Relaxed structures from a DFT study of interstitial H in amorphous Ga-Zn oxide (Ga:Zn = 5:1)

They can include metastable forms and reference structures, such as a clean host or a free molecule. Learned potentials proposed many of the starting structures, and made any amorphous part.

A periodic cell (Ga60HO102Zn12, net moment 1 μB), relaxed in r2SCAN:
175
Lattice="12.7802 0 0 0 12.7802 0 0 0 12.7802" pbc="T T T"
O 3.002 11.322 0.03
O 9.957 12.504 0.071
O 0.711 2.684 0.204
Ga 9.246 10.734 0.266
Ga 5.082 8.514 0.426
O 0.249 9.855 0.444
Ga 0.474 8.004 0.457
O 3.043 1.434 0.561
O 10.896 4.468 0.602
Zn 8.27 7.325 0.604
O 5.795 12.728 0.571
Ga 1.224 11.331 0.721
Ga 11.781 2.827 0.849
O 6.867 4.123 0.815
O 2.589 4.84 0.873
Ga 3.999 12.702 0.883
O 9.459 9.05 0.955
O 8.454 1.581 1.145
O 4.544 6.985 1.218
Ga 5.733 5.525 1.314
O 1.988 7.737 1.42
Zn 2.266 3.051 1.51
O 11.984 7.255 1.583
O 8.229 11.652 1.773
O 11.24 1.412 1.943
Ga 9.663 0.274 1.987
Ga 7.596 2.975 2.005
Ga 3.103 6.163 2.048
O 5.281 9.485 2.022
Ga 6.729 0.079 2.15
Ga 11.353 5.499 2.238
O 7.074 6.578 2.192
Ga 10.449 8.174 2.181
O 1.15 12.367 2.223
O 9.659 6.473 2.271
O 12.367 3.88 2.468
O 10.889 11.632 2.518
O 3.931 12.218 2.641
O 6.294 1.847 2.725
O 4.558 5.032 2.735
Ga 12.283 0.046 2.846
O 8.718 3.977 3.065
Ga 1.691 8.314 3.145
Ga 4.211 10.467 3.138
Zn 6.184 8.083 3.215
O 2.133 2.406 3.4
Ga 8.287 5.794 3.448
O 2.527 9.879 3.534
Zn 7.897 10.661 3.523
Zn 2.47 0.372 3.581
O 9.099 0.97 3.688
O 2.25 6.592 3.66
O 6.588 12.064 3.812
Zn 9.858 2.692 3.927
Ga 0.207 2.929 3.911
O 10.505 8.905 3.881
O 7.766 8.866 3.992
O 11.583 6.001 4.114
O 0.324 8.79 4.213
Ga 10.79 10.755 4.171
O 12.56 1.19 4.257
Ga 5.657 1.936 4.462
Ga 5.06 5.314 4.507
O 5 7.247 4.548
O 12.351 11.474 4.723
O 4.65 3.421 4.759
O 6.88 5.148 4.799
Ga 11.882 7.667 4.931
O 4.895 10.195 4.86
O 4.519 0.588 5.027
Ga 2.811 3.299 5.003
O 9.235 11.212 4.991
O 11.18 3.387 5.073
O 1.059 4.126 5.07
O 8.937 6.623 5.09
Zn 1.251 10.426 5.061
Ga 8.562 0.286 5.34
Ga 8.971 8.5 5.373
O 1.862 12.449 5.381
O 7.17 1.922 5.524
Ga 2.054 6.381 5.468
Ga 5.592 11.85 5.485
Ga 12.186 4.983 5.621
Ga 4.457 8.552 5.73
Ga 0.021 0.181 5.871
O 3.407 5.184 5.949
O 0.334 6.575 6.073
O 2.653 8.04 6.114
Ga 7.897 5.692 6.275
O 10.76 8.273 6.303
O 7.229 12.172 6.397
Ga 3.21 0.353 6.509
O 9.86 1.037 6.473
O 2.77 2.191 6.457
O 12.721 1.847 6.817
Ga 11.004 2.648 6.825
O 8.071 9.169 6.918
Ga 7.109 2.925 7.026
O 8.496 4.187 7.14
O 0.991 10.089 7.065
O 4.501 11.928 7.108
O 11.639 4.445 7.353
O 4.981 8.725 7.393
O 11.831 12.203 7.355
Ga 7.943 10.921 7.507
O 5.656 4.018 7.594
O 7.136 6.673 7.645
Ga 3.851 4.568 7.679
Ga 1.752 8.538 7.658
Ga 1.409 2.193 7.863
O 2.058 0.425 8.08
Ga 11.235 8.043 8.068
Ga 6.619 8.509 8.091
Ga 10.355 0.274 8.213
Ga 12.488 10.761 8.213
O 2.339 3.804 8.384
O 0.247 7.739 8.5
O 7.644 2.143 8.588
O 10.393 2.228 8.575
Ga 6.224 5.498 8.746
O 6.587 10.49 8.733
O 9.204 11.619 8.665
Ga 5.074 11.55 8.821
O 4.439 5.869 8.897
O 10.4 6.659 8.924
O 11.101 9.685 8.878
Ga 11.568 5.242 9.008
Zn 8.86 3.64 9.148
O 2.59 8.168 9.251
O 0.421 2.555 9.633
Ga 2.045 12.208 9.595
O 5.275 0.373 9.743
O 3.464 11.01 9.658
O 5.91 7.951 9.84
O 8.435 8.739 9.814
O 0.588 11.103 9.814
O 0.395 5.407 9.929
O 11.226 0.352 9.984
Ga 6.718 1.465 9.953
O 7.456 5.055 10.006
Ga 9.579 10.264 10.005
Ga 11.436 2.264 10.143
Ga 1.538 3.981 10.06
Zn 8.804 6.848 10.104
Ga 1.212 7.106 10.107
Ga 4.104 7.432 10.072
O 10.606 4.189 10.222
O 2.471 0.752 10.784
Zn 4.044 1.871 10.804
O 5.755 2.727 10.91
Ga 6.907 9.221 10.944
O 2.763 6.312 10.953
O 7.914 0.654 11.081
H 1.779 9.658 11.14
Zn 12.638 9.801 11.142
O 2.882 3.484 11.168
O 5.621 10.6 11.336
O 0.192 7.886 11.431
Ga 3.798 10.385 11.36
O 10.858 10.573 11.395
O 8.227 10.627 11.503
O 8.517 3.352 11.632
Ga 6.721 4.129 11.642
Ga 11.372 12.399 11.644
O 3.906 8.606 11.752
Zn 6.784 12.043 11.793
Ga 9.832 4.672 11.922
O 9.088 6.32 11.929
O 10.905 2.04 11.964
Ga 3.467 5.01 12.027
O 5.281 5.293 12.129
Ga 1.504 1.248 12.239
Ga 9.049 1.591 12.163
O 0.313 12.561 12.359
O 6.785 8.285 12.558

A periodic cell (Ga60HO102Zn12, net moment 1 μB), relaxed in HSE06:
175
Lattice="12.7802 0 0 0 12.7802 0 0 0 12.7802" pbc="T T T"
O 3.002 11.334 0.017
O 9.963 12.505 0.08
O 0.707 2.677 0.201
Ga 9.254 10.741 0.269
Ga 5.08 8.506 0.435
O 0.265 9.851 0.411
Ga 0.469 8.004 0.453
O 3.034 1.421 0.567
O 10.904 4.473 0.593
Zn 8.273 7.342 0.593
O 5.786 12.721 0.594
Ga 1.221 11.329 0.696
Ga 11.782 2.833 0.845
O 6.849 4.116 0.821
O 2.601 4.837 0.872
Ga 3.992 12.697 0.896
O 9.467 9.061 0.968
O 8.47 1.599 1.149
O 4.532 6.974 1.2
Ga 5.728 5.525 1.314
O 1.968 7.723 1.43
Zn 2.264 3.047 1.502
O 11.974 7.257 1.575
O 8.232 11.669 1.776
O 11.249 1.405 1.92
Ga 9.661 0.287 1.992
Ga 7.586 2.974 2.002
Ga 3.099 6.161 2.045
O 5.259 9.469 2.031
Ga 6.723 0.071 2.167
Ga 11.353 5.502 2.235
O 7.072 6.581 2.185
Ga 10.446 8.17 2.188
O 1.135 12.342 2.21
O 9.659 6.472 2.278
O 12.349 3.875 2.47
O 10.885 11.645 2.532
O 3.905 12.2 2.644
O 6.308 1.836 2.742
O 4.559 5.047 2.735
Ga 12.278 0.054 2.822
O 8.688 3.983 3.071
Zn 6.186 8.083 3.227
Ga 1.691 8.303 3.152
Ga 4.205 10.46 3.151
O 2.12 2.401 3.395
Ga 8.276 5.801 3.445
Zn 7.908 10.666 3.529
Zn 2.443 0.36 3.575
O 2.53 9.856 3.553
O 9.095 0.977 3.698
O 2.259 6.588 3.663
O 6.562 12.031 3.801
Ga 0.195 2.918 3.904
O 10.507 8.907 3.882
Zn 9.807 2.718 3.969
O 7.771 8.869 3.998
O 11.577 5.993 4.116
O 12.563 1.174 4.246
O 0.32 8.769 4.211
Ga 10.799 10.752 4.171
Ga 5.656 1.944 4.473
Ga 5.049 5.318 4.505
O 4.993 7.248 4.555
O 4.632 3.424 4.74
O 12.351 11.457 4.743
O 6.864 5.164 4.801
Ga 11.88 7.653 4.935
O 4.886 10.194 4.871
O 4.529 0.59 5.031
Ga 2.8 3.285 4.996
O 9.246 11.216 4.984
O 11.178 3.374 5.08
O 1.051 4.107 5.061
O 8.92 6.623 5.089
Zn 1.242 10.409 5.067
Ga 8.584 0.277 5.347
Ga 8.969 8.494 5.377
O 1.861 12.445 5.382
O 7.16 1.932 5.54
Ga 2.058 6.382 5.469
Ga 5.592 11.851 5.484
Ga 12.19 4.971 5.615
Ga 4.448 8.552 5.731
Ga 0.024 0.169 5.865
O 3.399 5.181 5.954
O 0.336 6.558 6.062
O 2.651 8.032 6.125
Ga 7.878 5.7 6.274
O 10.76 8.258 6.303
O 2.767 2.179 6.447
O 7.24 12.164 6.378
Ga 3.211 0.347 6.503
O 9.869 1.03 6.48
O 12.732 1.834 6.809
Ga 11.027 2.638 6.832
O 8.072 9.17 6.919
Ga 7.102 2.931 7.039
O 8.476 4.201 7.141
O 0.989 10.08 7.073
O 4.508 11.937 7.106
O 11.642 4.441 7.35
O 4.98 8.712 7.388
O 11.846 12.204 7.367
Ga 7.942 10.92 7.501
O 5.651 4.024 7.598
O 7.131 6.678 7.649
Ga 3.851 4.579 7.681
Ga 1.754 8.536 7.664
Ga 1.419 2.18 7.855
O 2.068 0.42 8.082
Ga 11.249 8.046 8.065
Ga 6.611 8.516 8.088
Ga 10.367 0.268 8.214
Ga 12.502 10.764 8.225
O 2.359 3.78 8.384
O 0.256 7.727 8.494
O 7.641 2.161 8.6
O 10.4 2.221 8.571
Ga 6.225 5.499 8.746
O 6.581 10.5 8.709
O 9.21 11.612 8.656
Ga 5.077 11.569 8.819
O 4.443 5.875 8.897
O 10.42 6.662 8.924
O 11.116 9.682 8.889
Ga 11.579 5.24 9.003
Zn 8.858 3.657 9.139
O 2.591 8.167 9.252
O 0.413 2.559 9.617
Ga 2.044 12.208 9.6
O 5.276 0.401 9.716
O 3.476 11.031 9.666
O 5.909 7.97 9.838
O 8.435 8.756 9.826
O 0.612 11.076 9.82
O 0.41 5.4 9.913
O 11.225 0.353 9.987
Ga 6.72 1.475 9.962
Ga 1.54 3.968 10.045
O 7.448 5.056 10.009
Ga 9.573 10.274 10.004
Ga 11.435 2.262 10.136
Zn 8.829 6.868 10.104
Ga 1.222 7.098 10.107
Ga 4.109 7.444 10.067
O 10.605 4.194 10.214
O 2.459 0.766 10.777
Zn 4.038 1.884 10.776
O 5.758 2.728 10.919
Ga 6.904 9.234 10.946
O 2.778 6.33 10.958
O 7.91 0.672 11.097
H 1.884 9.57 11.127
Zn 12.589 9.777 11.124
O 2.88 3.499 11.161
O 5.638 10.629 11.308
O 0.208 7.881 11.427
Ga 3.825 10.407 11.361
O 10.839 10.59 11.392
O 8.229 10.633 11.517
O 8.517 3.371 11.649
Ga 6.717 4.131 11.644
Ga 11.366 12.408 11.648
O 3.928 8.632 11.752
Zn 6.801 12.051 11.826
Ga 9.838 4.681 11.917
O 9.101 6.329 11.925
O 10.899 2.048 11.953
Ga 3.468 5.019 12.024
O 5.281 5.287 12.133
Ga 1.505 1.244 12.241
Ga 9.048 1.613 12.168
O 0.309 12.566 12.352
O 6.78 8.304 12.559

A periodic cell (Ga60HO102Zn12, charge -1), relaxed in r2SCAN:
175
Lattice="12.7802 0 0 0 12.7802 0 0 0 12.7802" pbc="T T T"
O 9.927 12.497 0.043
O 3.088 11.319 0.094
O 0.737 2.59 0.234
Ga 9.231 10.729 0.3
Ga 0.424 7.993 0.433
Ga 5.098 8.525 0.419
O 3.153 1.451 0.471
O 10.873 4.427 0.585
Zn 8.282 7.308 0.618
Ga 1.199 11.058 0.649
O 5.843 12.729 0.592
Ga 11.793 2.807 0.824
O 6.852 4.134 0.821
O 2.627 4.821 0.871
Ga 4.043 12.694 0.919
O 9.484 9.038 0.958
O 8.486 1.603 1.142
Ga 5.712 5.535 1.33
O 4.57 7.017 1.251
O 2.005 7.63 1.256
O 0.36 9.599 1.445
Zn 2.311 3.036 1.477
O 11.964 7.147 1.541
O 8.248 11.648 1.789
O 11.281 1.362 1.87
Ga 9.69 0.286 1.982
Ga 7.599 2.982 1.993
Ga 3.071 6.207 2.031
O 5.316 9.52 2.009
O 1.227 12.365 2.069
Ga 6.748 0.078 2.181
Ga 11.329 5.457 2.239
O 7.07 6.579 2.202
Ga 10.497 8.15 2.163
O 9.646 6.465 2.275
O 12.345 3.85 2.445
O 10.904 11.628 2.484
Ga 12.355 0 2.713
O 6.309 1.852 2.73
O 4.531 5.06 2.749
O 4.007 12.255 2.689
Ga 1.5 8.507 2.85
O 8.692 3.988 3.081
Ga 4.212 10.469 3.127
Zn 6.176 8.093 3.203
O 2.15 2.377 3.35
Zn 2.435 0.324 3.54
Ga 8.273 5.81 3.463
O 2.546 9.871 3.506
Zn 7.928 10.649 3.525
O 2.18 6.73 3.565
O 9.113 0.974 3.681
Ga 0.194 2.881 3.866
O 10.534 8.883 3.861
O 6.679 12.104 3.867
Zn 9.773 2.716 4.01
O 7.77 8.861 4.001
O 11.567 5.969 4.121
Ga 10.845 10.732 4.127
O 12.589 1.129 4.17
O 0.381 8.734 4.274
Ga 5.673 1.956 4.469
Ga 5.032 5.342 4.517
O 5.009 7.279 4.559
O 4.648 3.429 4.749
O 12.415 11.427 4.672
O 6.857 5.168 4.813
Ga 2.805 3.301 4.945
Ga 11.902 7.638 4.929
O 4.913 10.225 4.851
O 1.044 4.068 5.015
Zn 1.298 10.363 5.046
O 9.29 11.19 4.966
O 4.575 0.599 5.07
O 11.185 3.354 5.064
O 8.929 6.625 5.104
Ga 8.575 0.243 5.314
Ga 2.063 6.515 5.351
Ga 8.99 8.506 5.373
O 1.896 12.442 5.368
O 7.185 1.953 5.528
Ga 5.621 11.857 5.509
Ga 12.228 4.955 5.606
Ga 4.468 8.591 5.728
Ga 0.038 0.153 5.798
O 3.383 5.24 5.868
O 0.365 6.546 6.061
O 2.687 8.074 6.151
Ga 7.877 5.705 6.287
O 10.772 8.263 6.295
O 2.769 2.206 6.412
O 7.265 12.164 6.419
Ga 3.237 0.37 6.497
O 9.837 1.036 6.461
O 12.729 1.81 6.771
Ga 11.02 2.624 6.815
O 8.089 9.17 6.927
Ga 7.076 2.95 7.031
O 0.981 10.059 7.022
O 4.521 11.932 7.131
O 8.476 4.199 7.152
O 11.659 4.423 7.342
O 11.79 12.19 7.262
O 5.001 8.782 7.389
Ga 7.957 10.913 7.539
O 5.62 4.065 7.572
Ga 3.811 4.638 7.618
O 7.129 6.686 7.663
Ga 1.749 8.537 7.674
Ga 1.417 2.213 7.807
O 2.119 0.472 8.079
Ga 11.238 8.033 8.061
Ga 6.623 8.519 8.097
Ga 12.475 10.772 8.123
Ga 10.355 0.26 8.188
O 2.302 3.86 8.316
O 0.246 7.716 8.5
O 7.573 2.18 8.612
O 10.38 2.21 8.558
O 9.229 11.602 8.684
Ga 6.179 5.525 8.755
O 6.602 10.489 8.759
Ga 5.073 11.539 8.847
O 4.395 5.926 8.861
O 10.397 6.644 8.907
O 11.127 9.679 8.871
Ga 11.574 5.23 8.995
Zn 8.839 3.636 9.148
O 2.557 8.224 9.289
O 0.401 2.585 9.554
Ga 2.059 12.228 9.576
O 3.462 11.008 9.695
O 0.601 11.138 9.669
O 5.27 0.327 9.821
O 5.909 7.954 9.842
O 8.455 8.729 9.82
O 11.244 0.331 9.955
Ga 6.658 1.481 9.979
Ga 1.533 3.983 10.014
O 7.409 5.055 10.01
O 0.378 5.414 9.958
Ga 9.614 10.243 10.029
Ga 11.443 2.243 10.112
Zn 8.802 6.833 10.095
Ga 1.189 7.126 10.139
Ga 4.083 7.485 10.085
O 10.586 4.181 10.196
O 2.391 0.735 10.827
Ga 6.928 9.217 10.947
Zn 3.974 1.861 11.04
O 5.711 2.706 10.989
O 2.749 6.356 10.962
Zn 12.711 9.843 10.961
O 7.909 0.668 11.059
O 2.881 3.535 11.121
O 0.124 7.945 11.424
Ga 3.823 10.421 11.403
O 10.923 10.541 11.402
O 5.655 10.59 11.356
O 8.262 10.619 11.506
O 8.497 3.351 11.621
Ga 6.694 4.133 11.65
Ga 11.35 12.383 11.627
O 3.916 8.634 11.752
Zn 6.796 12.052 11.778
O 10.908 2.027 11.926
Ga 9.823 4.657 11.904
O 9.087 6.309 11.921
Ga 3.452 5.039 12.015
H 1.277 10.136 11.964
Ga 9.046 1.589 12.148
O 5.269 5.314 12.134
Ga 1.476 1.073 12.368
O 0.235 12.454 12.433
O 6.808 8.28 12.56

A periodic cell (Ga60HO102Zn12, charge -1), relaxed in HSE06:
175
Lattice="12.7802 0 0 0 12.7802 0 0 0 12.7802" pbc="T T T"
O 3.086 11.323 0.083
O 9.937 12.488 0.052
O 0.732 2.569 0.244
Ga 9.222 10.734 0.31
Ga 0.421 7.993 0.435
Ga 5.096 8.515 0.423
O 3.154 1.439 0.463
O 10.887 4.437 0.575
Zn 8.282 7.32 0.606
Ga 1.201 11.056 0.645
O 5.837 12.716 0.608
Ga 11.79 2.813 0.82
O 6.836 4.125 0.827
O 2.639 4.815 0.875
Ga 4.038 12.686 0.925
O 9.487 9.046 0.966
O 8.492 1.607 1.146
O 4.558 7.002 1.227
Ga 5.708 5.531 1.331
O 1.987 7.609 1.268
O 0.379 9.596 1.44
Zn 2.309 3.029 1.469
O 11.951 7.153 1.535
O 8.254 11.657 1.793
O 11.274 1.367 1.86
Ga 9.687 0.291 1.988
Ga 7.59 2.977 1.992
Ga 3.07 6.202 2.033
O 5.293 9.499 2.017
O 1.215 12.368 2.056
Ga 6.745 0.071 2.19
Ga 11.331 5.462 2.234
O 7.068 6.579 2.195
Ga 10.487 8.145 2.17
O 9.646 6.46 2.282
O 12.328 3.847 2.448
O 10.909 11.643 2.499
Ga 12.35 0.02 2.691
O 6.319 1.841 2.743
O 3.983 12.239 2.687
O 4.534 5.074 2.751
Ga 1.505 8.501 2.853
O 8.669 3.987 3.085
Ga 4.208 10.463 3.136
Zn 6.181 8.092 3.214
O 2.14 2.375 3.347
Zn 2.418 0.319 3.536
Ga 8.264 5.809 3.459
O 2.545 9.86 3.514
Zn 7.937 10.653 3.538
O 2.194 6.73 3.572
O 9.105 0.976 3.689
O 6.649 12.07 3.849
Ga 0.187 2.876 3.861
O 10.535 8.886 3.859
Zn 9.745 2.729 4.03
O 7.777 8.863 4.008
O 11.565 5.962 4.12
Ga 10.857 10.73 4.126
O 12.591 1.122 4.162
O 0.374 8.718 4.265
Ga 5.672 1.962 4.477
Ga 5.022 5.345 4.518
O 5.008 7.28 4.566
O 4.633 3.431 4.729
O 12.412 11.415 4.701
O 6.844 5.178 4.814
Ga 2.797 3.288 4.938
Ga 11.903 7.625 4.927
O 4.902 10.223 4.858
O 1.041 4.058 5.008
Zn 1.288 10.349 5.048
O 9.304 11.196 4.959
O 4.58 0.6 5.067
O 11.183 3.344 5.069
O 8.913 6.62 5.102
Ga 8.604 0.232 5.323
Ga 2.067 6.515 5.353
Ga 8.989 8.494 5.376
O 1.895 12.447 5.371
O 7.169 1.96 5.546
Ga 5.62 11.859 5.503
Ga 12.23 4.946 5.6
Ga 4.462 8.59 5.728
Ga 0.043 0.15 5.794
O 3.382 5.24 5.874
O 0.367 6.533 6.049
O 2.686 8.068 6.159
Ga 7.859 5.709 6.285
O 10.77 8.242 6.29
O 2.774 2.203 6.406
O 7.277 12.15 6.395
Ga 3.241 0.369 6.491
O 9.847 1.032 6.469
O 12.743 1.808 6.763
Ga 11.041 2.617 6.82
O 8.091 9.168 6.927
Ga 7.067 2.955 7.044
O 0.983 10.053 7.027
O 4.53 11.944 7.127
O 8.455 4.21 7.155
O 11.661 4.422 7.338
O 11.807 12.204 7.277
O 5.002 8.774 7.382
Ga 7.958 10.91 7.533
O 5.614 4.069 7.577
Ga 3.813 4.647 7.62
O 7.123 6.686 7.665
Ga 1.755 8.538 7.679
Ga 1.428 2.207 7.801
O 2.135 0.478 8.079
Ga 11.253 8.034 8.052
Ga 6.617 8.521 8.092
Ga 12.482 10.775 8.122
Ga 10.363 0.258 8.193
O 2.317 3.845 8.318
O 0.255 7.712 8.495
O 7.568 2.193 8.624
O 10.39 2.206 8.554
O 6.599 10.491 8.739
O 9.233 11.598 8.675
Ga 6.181 5.526 8.757
Ga 5.078 11.548 8.842
O 4.4 5.929 8.862
O 10.418 6.649 8.906
O 11.131 9.681 8.851
Ga 11.581 5.226 8.991
Zn 8.832 3.651 9.142
O 2.559 8.223 9.29
O 0.394 2.592 9.545
Ga 2.066 12.235 9.575
O 3.47 11.023 9.698
O 0.613 11.141 9.661
O 5.283 0.33 9.806
O 5.909 7.968 9.838
O 8.458 8.745 9.83
O 0.388 5.414 9.944
O 11.234 0.337 9.966
Ga 6.659 1.484 9.987
Ga 1.532 3.979 10.003
O 7.397 5.047 10.015
Ga 9.616 10.248 10.024
Ga 11.441 2.243 10.11
Zn 8.837 6.858 10.101
Ga 1.196 7.125 10.14
Ga 4.087 7.494 10.08
O 10.581 4.187 10.189
O 2.381 0.745 10.823
Ga 6.925 9.226 10.946
O 5.711 2.699 11.001
O 2.759 6.368 10.962
Zn 12.715 9.844 10.952
O 7.907 0.682 11.075
Zn 3.962 1.88 11.059
O 2.869 3.553 11.124
O 5.662 10.604 11.334
O 0.14 7.946 11.425
Ga 3.835 10.429 11.399
O 10.926 10.542 11.38
O 8.266 10.624 11.515
O 8.495 3.365 11.642
Ga 11.347 12.374 11.628
Ga 6.688 4.129 11.653
O 3.932 8.649 11.749
Zn 6.802 12.056 11.791
O 10.898 2.043 11.922
Ga 9.827 4.661 11.901
O 9.098 6.313 11.918
Ga 3.45 5.051 12.018
H 1.288 10.128 11.964
O 5.266 5.301 12.139
Ga 9.046 1.605 12.155
Ga 1.474 1.06 12.369
O 0.234 12.445 12.426
O 6.803 8.295 12.558

A periodic cell (Ga60HO102Zn12, charge +1), relaxed in r2SCAN:
175
Lattice="12.7802 0 0 0 12.7802 0 0 0 12.7802" pbc="T T T"
O 9.971 12.552 0.067
O 0.737 2.748 0.169
Ga 9.283 10.759 0.242
Ga 5.082 8.528 0.365
O 0.291 9.892 0.391
Zn 8.306 7.368 0.549
Ga 0.544 8.059 0.491
O 3.019 1.426 0.613
O 10.903 4.479 0.607
O 5.804 12.732 0.577
Ga 1.234 11.379 0.669
Ga 11.813 2.852 0.834
O 6.937 4.191 0.79
O 2.621 4.86 0.875
O 9.477 9.068 0.939
Ga 4.008 12.706 0.877
O 8.456 1.603 1.15
O 4.59 7.03 1.247
Ga 5.776 5.564 1.294
Zn 2.256 3.074 1.519
O 2.054 7.829 1.493
O 12.037 7.283 1.581
O 8.268 11.674 1.76
O 11.3 1.42 1.914
Ga 9.711 0.301 1.979
Ga 7.622 3.032 1.99
Ga 3.136 6.187 2.03
O 5.306 9.53 1.958
Ga 6.824 0.164 2.097
Ga 11.393 5.526 2.22
O 9.698 6.498 2.249
O 7.114 6.625 2.171
Ga 10.487 8.198 2.153
O 1.165 12.264 2.268
O 12.408 3.906 2.462
O 10.918 11.65 2.514
O 3.877 12.175 2.626
O 6.302 1.91 2.674
O 4.605 5.071 2.732
Ga 12.314 0.06 2.833
O 8.698 4.023 3.105
Zn 6.279 8.187 3.059
Ga 1.792 8.297 3.249
Ga 4.32 10.502 3.155
O 2.12 2.398 3.402
Ga 8.327 5.855 3.425
Zn 7.9 10.725 3.53
Zn 2.456 0.369 3.585
O 9.163 1.004 3.68
O 2.353 6.568 3.687
O 6.693 12.235 3.818
Ga 0.196 2.951 3.925
O 10.553 8.918 3.862
Zn 9.839 2.743 3.958
O 7.812 8.906 3.957
O 2.894 9.593 3.971
O 11.602 6.035 4.099
O 0.377 8.848 4.194
Ga 10.803 10.773 4.16
O 12.596 1.19 4.254
Ga 5.705 1.87 4.42
Ga 5.045 5.146 4.509
O 5.127 7.371 4.633
O 4.644 3.321 4.71
O 6.84 5.264 4.816
O 5.154 10.276 4.808
O 12.351 11.472 4.761
Ga 11.907 7.713 4.906
O 4.526 0.574 5.011
Ga 2.807 3.235 5
O 9.251 11.222 4.988
O 11.22 3.399 5.058
O 1.097 4.173 5.076
O 8.949 6.653 5.079
Zn 1.22 10.427 5.161
Ga 8.598 0.306 5.321
H 5.873 7.302 5.252
Ga 8.998 8.541 5.362
O 1.872 12.416 5.387
O 7.205 1.951 5.5
Ga 2.037 6.265 5.471
Ga 5.671 11.922 5.51
Ga 12.165 5.015 5.617
Ga 4.195 8.828 5.612
Ga 0.019 0.184 5.88
O 3.491 5.151 5.907
O 0.324 6.593 6.056
O 2.606 7.931 6.152
Ga 7.935 5.709 6.278
O 10.78 8.32 6.29
O 7.284 12.226 6.43
Ga 3.216 0.329 6.514
O 9.912 1.042 6.457
O 2.783 2.164 6.47
O 12.749 1.858 6.805
Ga 11.036 2.653 6.828
O 8.05 9.181 6.887
Ga 7.13 2.93 7.02
O 8.516 4.203 7.125
O 0.993 10.051 7.117
O 4.524 11.927 7.097
O 4.898 8.788 7.239
O 11.649 4.455 7.345
O 11.873 12.206 7.394
Ga 7.968 10.925 7.506
O 5.678 4.021 7.579
O 7.059 6.714 7.558
Ga 3.876 4.554 7.676
Ga 1.708 8.46 7.672
Ga 1.423 2.175 7.881
Ga 6.505 8.558 7.987
O 2.059 0.399 8.088
Ga 11.223 8.064 8.065
Ga 10.38 0.279 8.215
Ga 12.524 10.773 8.277
O 2.35 3.811 8.366
O 0.213 7.674 8.515
O 7.679 2.159 8.579
O 10.416 2.231 8.571
Ga 6.23 5.531 8.719
O 6.579 10.484 8.695
O 9.227 11.621 8.665
Ga 5.081 11.566 8.817
O 4.439 5.872 8.88
O 10.378 6.658 8.878
O 11.136 9.684 8.936
Ga 11.587 5.274 8.996
Zn 8.886 3.657 9.149
O 2.564 8.162 9.264
O 0.451 2.547 9.634
Ga 2.05 12.198 9.619
O 5.295 0.402 9.71
O 3.479 11.011 9.652
O 5.875 7.998 9.76
O 8.467 8.755 9.828
Ga 6.748 1.484 9.944
O 0.402 5.398 9.948
O 0.641 11.045 9.882
O 11.255 0.361 9.984
O 7.468 5.1 9.977
Ga 9.584 10.284 10.021
Ga 11.457 2.28 10.137
Ga 1.558 3.987 10.052
Zn 8.819 6.865 10.09
Ga 1.219 7.094 10.139
Ga 4.089 7.439 10.055
O 10.628 4.207 10.205
Zn 4.08 1.876 10.729
O 2.51 0.757 10.782
O 5.78 2.758 10.883
Ga 6.922 9.23 10.889
O 2.786 6.299 10.957
O 7.923 0.67 11.086
Zn 12.564 9.756 11.136
O 2.903 3.468 11.158
Ga 3.839 10.41 11.345
O 5.65 10.612 11.31
O 10.839 10.612 11.432
O 0.264 7.907 11.467
O 8.232 10.647 11.501
O 8.535 3.369 11.602
Ga 6.747 4.161 11.616
O 3.87 8.633 11.734
Ga 11.396 12.434 11.652
Zn 6.805 12.05 11.804
Ga 9.86 4.683 11.91
O 9.12 6.331 11.909
O 10.92 2.072 11.955
Ga 3.491 4.991 12.017
O 5.297 5.31 12.133
Ga 1.539 1.311 12.211
Ga 9.066 1.609 12.158
O 0.327 12.637 12.37
O 6.779 8.271 12.497
O 3.012 11.338 12.767
